Relaxed structures from a DFT study of an O vacancy near the interface of amorphous HfO2 on amorphous InGaZnO4

They can include metastable forms and reference structures, such as a clean host or a free molecule. Learned potentials proposed many of the starting structures, and made any amorphous part.

A reaction's end (Ga20HHf40In20O159Zn20, charge +1), relaxed in r2SCAN:
260
Lattice="11 0 0 0 11 0 0 0 26.3517" pbc="T T T"
O 7.788 1.036 0.061
O 6.021 8.358 0.124
In 1.703 9.308 0.152
O 5.168 0.014 0.441
O 4.282 5.695 0.521
O 3.395 8.271 0.726
In 9.412 2.24 0.799
Ga 1.158 4.448 0.778
O 9.981 5.784 0.793
Zn 5.296 1.952 0.972
O 0.175 7.984 1.024
O 7.599 9.764 1.536
Zn 6.984 7.598 1.657
O 7.103 5.457 1.759
In 4.795 9.56 1.844
In 9.692 9.558 1.849
O 0.791 10.223 1.888
In 1.915 0.955 2.008
Ga 0.598 6.476 2.034
Zn 7.298 0.572 2.084
O 3.776 1.939 2.239
O 1.243 3.051 2.196
Ga 8.906 5.556 2.296
In 3.659 6.583 2.278
O 6.666 2.399 2.353
O 8.744 7.551 2.446
O 9.316 0.811 2.604
O 9.226 3.614 2.57
O 5.356 7.754 2.841
Zn 6.165 4.165 2.901
Zn 3.025 3.539 2.953
O 3.15 10.294 2.992
O 1.87 7.45 3.077
O 5.852 10.82 3.407
O 4.41 4.745 3.465
O 10.48 5.866 3.508
Ga 1.547 9.275 3.501
In 0.022 3.79 3.747
Zn 4.24 0.824 3.817
Zn 8.139 2.446 3.844
O 10.49 9.289 3.923
O 1.204 0.999 4.137
H 1.744 5.503 4.447
O 7.75 6.011 4.539
In 9.237 7.61 4.529
In 10.242 0.39 4.559
O 1.88 4.553 4.624
In 5.893 7.279 4.806
Ga 6.885 10.408 4.844
O 3.75 6.802 4.93
O 6.749 3.341 4.984
O 7.407 8.707 5.047
O 8.2 0.727 5.208
O 10.124 2.741 5.233
O 3.704 1.94 5.336
O 2.014 9.355 5.354
In 3.854 4.792 5.604
Ga 7.348 4.829 5.885
In 2.007 0.654 6.055
Zn 5.436 2.196 6.056
Ga 3.043 8.006 6.098
O 5.931 0.157 6.257
O 5.738 5.663 6.325
O 9.998 7.508 6.472
O 10.99 10.763 6.469
O 4.809 8.49 6.657
Zn 0.443 8.81 6.768
Ga 10.627 3.101 6.976
Ga 7.77 1.023 7.079
O 8.393 4.894 7.399
O 1.898 7.44 7.396
Ga 4.894 10.168 7.428
O 0.117 4.794 7.468
O 1.011 1.96 7.583
O 3.343 4.495 7.566
Ga 9.8 6.119 7.617
O 3.13 10.695 7.618
O 6.491 2.287 7.671
O 9.207 2.182 7.788
Zn 5.582 7.005 7.755
O 8.469 10.598 8.012
Zn 1.797 5.621 8.091
In 10.412 0.396 8.426
O 7.227 7.291 8.693
O 0.603 9.534 8.807
In 7.806 3.486 8.943
O 5.765 10.445 8.984
Zn 2.026 2.288 9.156
O 4.524 6.452 9.249
Ga 2.387 10.004 9.217
Ga 4.226 4.537 9.287
O 10.265 6.706 9.347
In 7.568 9.225 9.255
Zn 5.506 1.395 9.441
O 3.946 2.677 9.54
O 6.109 4.49 10.014
O 3.655 8.919 9.97
O 2.418 5.395 10.091
Ga 10.905 8.366 10.085
O 2.152 0.476 10.239
O 7.178 1.963 10.275
O 10.107 0.927 10.39
Ga 3.159 7.152 10.53
O 9.034 3.984 10.591
In 6.34 6.616 10.566
O 9.275 9.067 10.601
Ga 9.64 5.71 10.792
O 1.36 2.759 10.941
O 1.409 7.918 11.068
O 6.477 8.797 11.068
Ga 4.901 9.838 11.122
O 5.046 0.662 11.29
In 8.334 0.662 11.367
Zn 0.66 0.613 11.553
In 3.387 1.845 11.569
Ga 1.71 4.416 11.636
O 8.19 6.455 11.621
Zn 6.759 3.339 11.714
O 0.015 5.229 11.905
O 4.542 6.753 11.864
O 3.502 3.93 12.127
In 9.867 3.241 12.459
In 8.593 8.459 12.559
O 0.282 9.95 12.552
O 4.211 9.406 12.79
O 7.932 2.174 12.886
Ga 4.461 5.242 12.887
Ga 1.064 8.329 12.965
O 8.067 10.508 13.023
O 6.185 4.54 13.137
O 10.779 1.554 13.179
O 2.631 1.008 13.31
O 2.015 6.693 13.448
O 10.395 7.487 13.357
Zn 5.516 8.27 13.509
O 1.171 3.912 13.585
Zn 7.755 5.798 13.715
O 7.214 7.632 13.835
O 9.386 4.614 13.981
Zn 10.285 10.724 13.956
Hf 0.226 5.725 14.132
Zn 3.267 10.323 14.163
Hf 1.429 2.119 14.466
Hf 7.422 0.971 14.629
O 4.256 5.524 14.714
O 1.841 8.857 14.741
O 5.653 2.26 15.061
Hf 2.984 7.137 15.274
O 4.703 8.222 15.331
Hf 5.663 4.238 15.399
O 8.975 10.891 15.387
O 0.665 0.319 15.517
O 8.428 2.362 15.725
O 7.338 5.202 15.667
O 6.093 10.832 15.723
O 2.877 2.625 15.837
O 1.642 5.655 15.836
O 0.089 2.8 15.925
O 10.194 6.019 15.912
O 3.346 10.74 16.06
Hf 9.179 4.275 16.198
Hf 4.517 1.27 16.52
Hf 9.999 1.166 16.585
Hf 1.287 9.734 16.716
Hf 5.834 9.046 16.783
O 7.503 8.036 16.933
O 2.388 7.856 17.14
O 10.79 8.26 17.138
O 5.372 4.275 17.332
Hf 1.754 3.357 17.473
Hf 0.586 6.413 17.451
O 10.868 4.337 17.659
O 10.463 10.606 17.827
O 5.074 7.406 17.912
O 5.837 1.47 18.041
O 8.294 4.62 17.963
Hf 9.023 8.753 18.142
Hf 6.731 6.11 18.154
O 9.312 1.98 18.316
O 3.452 2.276 18.258
O 2.23 10.264 18.349
O 5.079 9.92 18.523
O 1.006 1.982 18.646
O 2.092 5.141 18.565
O 7.933 10.396 18.555
Hf 3.526 8.494 19.004
Hf 5.2 3.216 19.151
O 8.098 7.186 19.213
Hf 9.809 3.778 19.311
O 10.565 6.123 19.328
Hf 6.285 0.247 19.743
Hf 9.646 0.416 19.654
Hf 2.529 0.844 19.673
O 5.809 5.29 19.698
O 1.64 7.766 19.682
O 9.958 8.95 19.979
O 6.818 2.513 20.175
O 4.529 1.266 20.374
Hf 1.358 5.761 20.379
O 8.608 4.778 20.542
O 0.493 0.174 20.621
O 2.971 9.914 20.607
O 4.236 7.582 20.658
O 9.672 2.2 20.788
O 4.117 3.822 20.776
O 0.395 4.035 20.76
O 8.072 0.173 20.919
Hf 9.236 6.682 20.922
Hf 0.781 9.121 21.024
O 2.234 1.992 21.384
O 5.953 9.906 21.432
Hf 4.629 5.695 21.569
Hf 7.523 3.543 21.751
O 0.132 7.035 21.755
Hf 0.356 2.237 21.904
O 7.885 7.819 21.877
O 2.516 5.926 21.999
Hf 4.151 9.203 22.24
Hf 4.092 2.309 22.304
O 6.464 5.192 22.283
Hf 7.86 9.787 22.394
O 2.06 8.681 22.591
O 10.019 9.585 22.576
O 3.994 0.187 22.83
O 6.13 2.411 22.864
O 8.912 5.606 22.887
O 5.048 7.366 23.112
O 4.12 4.263 23.204
O 8.67 2.913 23.301
O 0.595 0.838 23.493
Hf 7.155 6.731 23.527
Hf 1.501 6.97 23.453
O 0.358 3.396 23.593
O 8.452 0.142 24.001
O 7.183 8.777 24.107
O 3.221 2.082 24.265
Hf 9.699 4.431 24.377
Hf 10.349 10.466 24.358
O 6.058 0.301 24.544
O 3.88 9.241 24.548
Hf 7.25 1.983 24.57
O 0.017 6.077 24.577
O 2.899 6.332 24.732
O 0.554 8.693 24.833
Hf 4.069 0.228 24.853
O 5.796 5.784 24.933
Hf 1.198 2.097 25.07
Hf 4.088 4.322 25.167
O 8.327 6.387 25.226
Hf 4.507 7.41 25.361
O 5.581 2.99 25.701
O 8.28 3.577 25.684
Hf 10.016 7.332 25.796
Hf 7.185 10.02 25.784
O 10.713 0.902 25.939
O 9.237 9.31 25.9
O 2.335 0.391 26.149
O 10.881 3.469 26.115
O 2.41 3.602 26.073
Zn 7.014 4.987 26.237

A reaction's end (Ga20HHf40In20O159Zn20, charge +1), relaxed in r2SCAN:
260
Lattice="11 0 0 0 11 0 0 0 26.3517" pbc="T T T"
O 7.815 0.981 0.042
O 5.998 8.406 0.085
In 1.714 9.378 0.205
O 4.309 5.734 0.429
O 5.169 0.073 0.46
Ga 1.049 4.312 0.737
O 3.386 8.273 0.691
In 9.392 2.244 0.795
Zn 5.28 1.998 0.967
O 0.138 5.848 0.969
O 0.06 8.3 1.146
Zn 6.984 7.456 1.467
O 7.667 9.705 1.547
O 8.88 7.132 1.672
O 6.967 5.322 1.79
In 4.844 9.533 1.788
In 9.746 9.861 1.759
In 1.994 1.115 1.936
O 0.852 10.417 1.918
Zn 7.25 0.531 2.043
O 1.026 3.029 2.146
H 2.227 5.239 2.137
In 3.607 6.573 2.229
O 3.787 2.163 2.27
O 6.737 2.382 2.304
Ga 0.427 7.002 2.414
O 9.305 0.945 2.589
O 9.286 3.772 2.647
Ga 8.655 5.532 2.611
O 5.383 7.711 2.736
Zn 6.039 4.028 2.943
O 3.288 10.44 2.884
Zn 2.931 3.731 3.008
O 1.919 7.797 3.07
O 5.899 10.822 3.402
O 4.486 4.857 3.571
Ga 1.71 9.642 3.557
O 10.414 6.11 3.697
Zn 4.315 0.909 3.766
Zn 8.206 2.449 3.811
In 0.092 4 3.839
O 10.209 9.351 3.847
O 1.284 0.677 4.129
O 7.836 6.028 4.396
In 10.256 0.433 4.597
O 1.955 4.125 4.67
In 5.769 7.274 4.722
In 9.212 7.724 4.694
O 3.666 6.893 4.92
Ga 6.904 10.405 4.851
O 6.816 3.331 4.963
O 7.328 8.658 4.997
O 8.225 0.714 5.209
O 10.206 2.706 5.189
O 3.778 1.784 5.391
O 2.062 9.442 5.416
In 3.661 4.89 5.582
Ga 7.341 4.866 5.812
In 2.057 0.674 6.109
Zn 5.459 2.224 6.069
Ga 3.029 8.058 6.147
O 5.758 5.734 6.227
O 6.016 0.131 6.309
O 10.996 10.782 6.504
O 9.961 7.603 6.604
O 4.806 8.507 6.687
Ga 10.667 3.107 6.943
Zn 0.463 8.859 6.865
Ga 7.775 1.022 7.081
O 8.38 4.936 7.335
O 0.11 4.817 7.45
O 1.882 7.476 7.438
Ga 4.92 10.18 7.461
O 1.034 1.976 7.605
O 3.355 4.563 7.585
O 6.509 2.31 7.67
Ga 9.791 6.134 7.655
Zn 5.618 7.003 7.73
O 3.166 10.723 7.688
O 9.226 2.212 7.76
O 8.492 10.623 8.041
Zn 1.782 5.645 8.128
In 10.423 0.439 8.453
O 7.258 7.297 8.688
In 7.826 3.513 8.916
O 0.623 9.579 8.859
O 5.789 10.461 9.023
Zn 2.041 2.315 9.182
Ga 4.241 4.568 9.289
O 4.555 6.483 9.25
In 7.593 9.231 9.261
Ga 2.414 10.031 9.268
Zn 5.519 1.424 9.448
O 10.3 6.713 9.372
O 3.961 2.705 9.547
O 6.131 4.509 10.002
O 3.68 8.939 10.003
O 2.44 5.423 10.111
Ga 10.924 8.384 10.114
O 2.172 0.505 10.282
O 7.202 1.99 10.258
O 10.115 0.961 10.416
Ga 3.186 7.175 10.543
O 9.053 4.004 10.568
In 6.358 6.632 10.563
O 9.29 9.075 10.613
Ga 9.654 5.725 10.809
O 1.364 2.789 10.954
O 1.431 7.933 11.085
O 6.507 8.804 11.078
Ga 4.942 9.866 11.131
O 5.079 0.694 11.307
In 8.326 0.675 11.363
Zn 0.671 0.622 11.573
In 3.409 1.863 11.588
O 8.198 6.463 11.63
Zn 6.777 3.357 11.701
Ga 1.728 4.439 11.655
O 0.024 5.234 11.92
O 4.564 6.769 11.875
O 3.518 3.943 12.138
In 9.882 3.243 12.441
In 8.596 8.469 12.566
O 0.283 9.95 12.556
O 4.249 9.434 12.799
O 7.942 2.186 12.878
Ga 4.482 5.255 12.89
Ga 1.07 8.331 12.979
O 8.061 10.519 13.019
O 6.201 4.546 13.137
O 10.785 1.561 13.188
O 2.641 1.013 13.319
O 10.401 7.491 13.364
O 2.022 6.69 13.455
Zn 5.53 8.275 13.517
O 1.188 3.919 13.594
Zn 7.769 5.802 13.722
O 7.226 7.635 13.846
O 9.395 4.609 13.98
Zn 10.288 10.728 13.957
Hf 0.228 5.725 14.141
Zn 3.281 10.326 14.168
Hf 1.433 2.125 14.469
Hf 7.422 0.972 14.621
O 4.265 5.524 14.718
O 1.852 8.858 14.742
O 5.653 2.258 15.049
Hf 2.989 7.129 15.28
O 4.703 8.222 15.332
Hf 5.672 4.234 15.394
O 8.974 10.889 15.381
O 0.668 0.316 15.52
O 8.427 2.36 15.719
O 7.341 5.204 15.673
O 6.094 10.834 15.722
O 2.879 2.627 15.84
O 1.644 5.651 15.843
O 0.088 2.798 15.923
O 10.194 6.017 15.917
O 3.352 10.738 16.068
Hf 9.181 4.271 16.198
Hf 4.516 1.274 16.513
Hf 9.998 1.163 16.58
Hf 1.285 9.727 16.713
Hf 5.826 9.051 16.785
O 7.496 8.048 16.918
O 2.388 7.851 17.142
O 10.791 8.256 17.134
O 5.369 4.266 17.326
Hf 1.75 3.354 17.475
Hf 0.588 6.409 17.461
O 10.866 4.331 17.657
O 10.45 10.598 17.826
O 5.068 7.401 17.912
O 5.826 1.462 18.038
O 8.29 4.611 17.963
Hf 6.718 6.099 18.146
Hf 9.016 8.75 18.127
O 9.307 1.981 18.305
O 3.445 2.276 18.261
O 2.225 10.251 18.35
O 5.072 9.911 18.536
O 1.002 1.965 18.636
O 2.09 5.133 18.569
O 7.924 10.392 18.553
Hf 3.516 8.485 19.006
Hf 5.184 3.212 19.147
O 8.09 7.177 19.187
Hf 9.798 3.784 19.308
O 10.559 6.105 19.324
Hf 9.626 0.42 19.64
Hf 6.27 0.24 19.743
Hf 2.518 0.835 19.666
O 5.809 5.278 19.696
O 1.631 7.751 19.68
O 9.942 8.902 19.976
O 6.803 2.495 20.163
O 4.516 1.26 20.37
Hf 1.355 5.751 20.393
O 0.467 0.162 20.612
O 8.602 4.779 20.55
O 2.946 9.905 20.615
O 0.394 4.016 20.745
O 4.225 7.581 20.664
O 9.648 2.199 20.775
O 4.113 3.824 20.781
O 8.066 0.152 20.918
Hf 9.225 6.699 20.899
Hf 0.766 9.107 21.026
O 2.223 1.979 21.375
O 5.937 9.901 21.445
Hf 4.622 5.705 21.587
Hf 7.493 3.537 21.727
O 0.124 7.01 21.753
Hf 0.339 2.224 21.88
O 7.844 7.799 21.853
O 2.506 5.93 22.01
Hf 4.123 9.199 22.247
Hf 4.077 2.313 22.297
O 6.466 5.192 22.288
Hf 7.837 9.753 22.374
O 2.023 8.677 22.613
O 10.03 9.528 22.561
O 3.988 0.195 22.823
O 6.115 2.39 22.861
O 8.917 5.639 22.878
O 5.041 7.366 23.116
O 4.126 4.269 23.207
O 8.645 2.916 23.275
O 0.575 0.804 23.472
Hf 1.444 6.962 23.483
O 0.35 3.38 23.558
Hf 7.209 6.69 23.56
O 8.466 0.111 23.977
O 7.227 8.719 24.109
O 3.196 2.084 24.25
Hf 9.666 4.436 24.349
Hf 10.35 10.384 24.342
O 6.077 0.255 24.528
Hf 7.257 1.949 24.542
O 3.876 9.259 24.533
O 10.987 6.053 24.628
O 2.893 6.318 24.699
Hf 4.086 0.237 24.84
O 5.856 5.797 24.911
O 0.568 8.619 24.918
Hf 1.163 2.05 25.016
Hf 4.05 4.338 25.166
O 8.449 6.213 25.323
Hf 4.504 7.399 25.309
O 5.566 3.004 25.685
O 8.254 3.519 25.679
O 9.233 9.253 25.833
Hf 7.232 9.988 25.756
O 10.721 0.82 25.938
O 10.778 3.417 26.031
Hf 10.059 7.267 26.01
O 2.361 0.432 26.132
O 2.357 3.604 26.052
Zn 6.938 4.87 26.267

A reaction's end (Ga20HHf40In20O159Zn20, charge +1), relaxed in r2SCAN:
260
Lattice="11 0 0 0 11 0 0 0 26.3517" pbc="T T T"
O 7.799 0.957 0.037
O 6.027 8.315 0.052
In 1.754 9.305 0.228
O 4.466 5.506 0.376
O 5.188 10.974 0.435
Ga 0.929 4.235 0.705
O 3.409 8.147 0.65
In 9.386 2.132 0.803
Zn 5.292 1.918 0.972
O 10.693 5.559 1.006
O 0.352 7.988 1.178
Zn 6.957 7.302 1.44
O 7.604 9.7 1.529
O 8.89 7.314 1.643
O 7.192 5.275 1.728
In 4.863 9.39 1.747
In 1.921 1.067 1.807
In 9.697 9.566 1.812
O 0.752 10.338 1.893
In 3.523 6.232 2.031
Zn 7.254 0.493 2.104
O 3.753 2.014 2.223
O 1.146 3.074 2.173
Ga 9.041 5.486 2.203
O 6.655 2.344 2.352
Ga 0.86 6.68 2.401
O 9.25 0.894 2.613
O 9.328 3.643 2.583
O 5.304 7.512 2.646
O 3.223 10.347 2.724
Zn 6.152 4.127 2.953
Zn 3.062 3.317 3.418
O 5.862 10.681 3.407
O 4.447 4.776 3.566
O 10.435 6.009 3.577
Ga 1.673 9.826 3.638
Zn 4.282 0.731 3.703
O 1.442 7.963 3.712
Zn 8.183 2.457 3.778
In 0.095 3.936 3.835
O 10 9.375 3.901
O 1.223 0.694 4.093
H 2.249 7.569 4.138
O 7.746 6.047 4.434
In 10.173 0.415 4.591
In 5.77 7.239 4.63
In 9.179 7.614 4.616
O 1.935 4.137 4.75
O 6.803 3.357 4.945
O 3.575 7.044 4.936
Ga 6.876 10.368 4.888
O 7.278 8.626 5.034
O 8.159 0.728 5.224
O 3.744 1.831 5.225
O 10.204 2.684 5.205
O 2.407 9.716 5.422
In 3.607 5.042 5.608
Ga 7.285 4.898 5.812
Zn 5.439 2.238 5.974
In 2.06 0.737 6.122
O 5.662 5.757 6.216
O 5.947 0.169 6.296
Ga 3.073 8.23 6.261
O 0.018 10.748 6.479
O 9.906 7.579 6.564
O 4.817 8.554 6.823
Zn 0.349 8.849 6.919
Ga 10.624 3.142 6.952
Ga 7.719 1.055 7.082
O 8.303 4.954 7.352
O 1.818 7.561 7.399
O 0.04 4.851 7.478
Ga 4.904 10.252 7.519
O 0.991 1.996 7.605
O 6.444 2.343 7.643
O 3.276 4.649 7.598
Ga 9.698 6.165 7.673
Zn 5.651 7.02 7.733
O 9.184 2.233 7.759
O 3.18 10.872 7.78
O 8.465 10.638 8.009
Zn 1.702 5.718 8.14
In 10.389 0.461 8.424
O 7.291 7.299 8.7
In 7.777 3.539 8.912
O 0.599 9.624 8.883
O 5.809 10.521 9.062
Zn 1.986 2.362 9.193
Ga 4.189 4.627 9.29
O 4.549 6.534 9.258
In 7.583 9.251 9.257
Ga 2.386 10.102 9.297
Zn 5.47 1.494 9.447
O 10.287 6.754 9.373
O 3.905 2.766 9.544
O 6.092 4.54 10.01
O 3.658 8.997 10.004
O 2.412 5.493 10.114
Ga 10.906 8.426 10.141
O 2.119 0.562 10.319
O 7.168 2.024 10.251
O 10.079 0.981 10.395
O 9.022 4.039 10.564
In 6.345 6.654 10.572
Ga 3.183 7.231 10.555
O 9.265 9.106 10.62
Ga 9.629 5.758 10.805
O 1.306 2.861 10.951
O 1.421 7.976 11.097
O 6.485 8.823 11.069
Ga 4.943 9.921 11.118
O 5.036 0.754 11.302
In 8.295 0.709 11.353
Zn 0.614 0.635 11.575
In 3.361 1.911 11.594
O 8.182 6.496 11.642
Zn 6.766 3.391 11.701
Ga 1.702 4.503 11.653
O 10.997 5.282 11.924
O 4.551 6.806 11.89
O 3.483 3.989 12.138
In 9.881 3.272 12.428
O 0.24 9.957 12.549
In 8.579 8.501 12.576
O 4.251 9.481 12.788
O 7.932 2.217 12.869
Ga 4.467 5.283 12.894
Ga 1.053 8.351 12.988
O 7.998 10.546 13
O 6.187 4.575 13.14
O 10.762 1.575 13.183
O 2.618 1.041 13.325
O 2.007 6.702 13.447
O 10.382 7.52 13.386
Zn 5.517 8.302 13.497
O 1.148 3.938 13.595
Zn 7.761 5.832 13.739
O 7.212 7.664 13.857
O 9.376 4.626 13.983
Zn 10.286 10.74 13.968
Hf 0.206 5.75 14.148
Zn 3.275 10.355 14.159
Hf 1.407 2.147 14.47
Hf 7.399 0.979 14.603
O 4.254 5.531 14.725
O 1.849 8.876 14.732
O 5.635 2.262 15.03
Hf 2.985 7.143 15.269
O 4.697 8.236 15.318
Hf 5.667 4.238 15.382
O 8.95 10.884 15.364
O 0.65 0.32 15.513
O 8.403 2.359 15.714
O 7.33 5.22 15.694
O 6.081 10.838 15.716
O 2.858 2.634 15.842
O 1.634 5.672 15.829
O 0.053 2.79 15.924
O 10.182 6.021 15.93
O 3.335 10.751 16.063
Hf 9.185 4.263 16.194
Hf 4.515 1.276 16.507
Hf 9.972 1.152 16.569
Hf 1.292 9.738 16.712
Hf 5.835 9.044 16.773
O 7.51 8.05 16.914
O 2.397 7.858 17.134
O 10.804 8.257 17.131
O 5.36 4.235 17.31
Hf 1.76 3.346 17.489
Hf 0.6 6.41 17.461
O 10.884 4.331 17.646
O 10.46 10.598 17.821
O 5.081 7.388 17.888
O 5.834 1.44 18.029
O 8.303 4.596 17.96
Hf 6.743 6.093 18.118
Hf 9.033 8.741 18.129
O 9.317 1.978 18.302
O 3.455 2.255 18.258
O 2.238 10.247 18.35
O 5.092 9.892 18.534
O 2.113 5.128 18.558
O 7.947 10.39 18.559
O 1.01 1.972 18.666
Hf 3.531 8.473 18.997
Hf 5.21 3.193 19.129
O 8.112 7.158 19.172
Hf 9.824 3.78 19.299
O 10.584 6.089 19.324
Hf 9.644 0.419 19.638
Hf 6.293 0.223 19.744
Hf 2.531 0.821 19.67
O 5.829 5.265 19.668
O 1.648 7.737 19.679
O 9.968 8.869 19.974
O 6.825 2.464 20.151
O 4.534 1.234 20.367
Hf 1.389 5.74 20.39
O 8.624 4.766 20.54
O 0.479 0.146 20.608
O 4.252 7.564 20.648
O 2.958 9.886 20.616
O 0.422 4.006 20.733
O 9.651 2.202 20.773
O 4.138 3.8 20.752
O 8.096 0.133 20.927
Hf 9.257 6.682 20.89
Hf 0.782 9.091 21.042
O 2.245 1.963 21.385
O 5.965 9.886 21.451
Hf 4.68 5.679 21.557
Hf 7.544 3.493 21.714
O 0.158 6.979 21.761
O 7.875 7.78 21.842
Hf 0.355 2.224 21.868
O 2.548 5.906 22.003
Hf 4.151 9.175 22.234
Hf 4.114 2.286 22.273
O 6.523 5.163 22.257
Hf 7.874 9.728 22.384
O 2.054 8.641 22.619
O 10.066 9.5 22.559
O 3.989 0.179 22.824
O 6.154 2.354 22.845
O 8.983 5.616 22.867
O 5.078 7.342 23.09
O 4.169 4.236 23.155
O 8.688 2.891 23.276
O 0.593 0.773 23.442
O 0.388 3.365 23.542
Hf 1.487 6.915 23.481
Hf 7.285 6.654 23.558
O 8.512 0.075 23.997
O 7.318 8.677 24.127
O 3.264 2.102 24.285
Hf 9.676 4.422 24.377
Hf 10.392 10.353 24.357
O 6.114 0.207 24.505
Hf 7.296 1.909 24.531
O 3.944 9.212 24.505
O 0.075 5.994 24.684
O 2.939 6.246 24.707
Hf 4.129 0.191 24.834
O 5.921 5.761 24.849
O 0.587 8.586 24.918
Hf 1.173 2.01 24.972
Hf 4.024 4.215 25.107
Hf 4.564 7.335 25.236
O 8.527 6.189 25.298
O 5.586 2.939 25.681
O 8.254 3.49 25.669
Hf 7.244 9.953 25.782
O 10.78 0.763 25.92
O 9.308 9.239 25.921
O 10.756 3.27 25.988
O 2.289 3.626 26.02
Hf 10.119 7.255 26.017
O 2.378 0.365 26.093
Zn 6.826 4.73 26.248
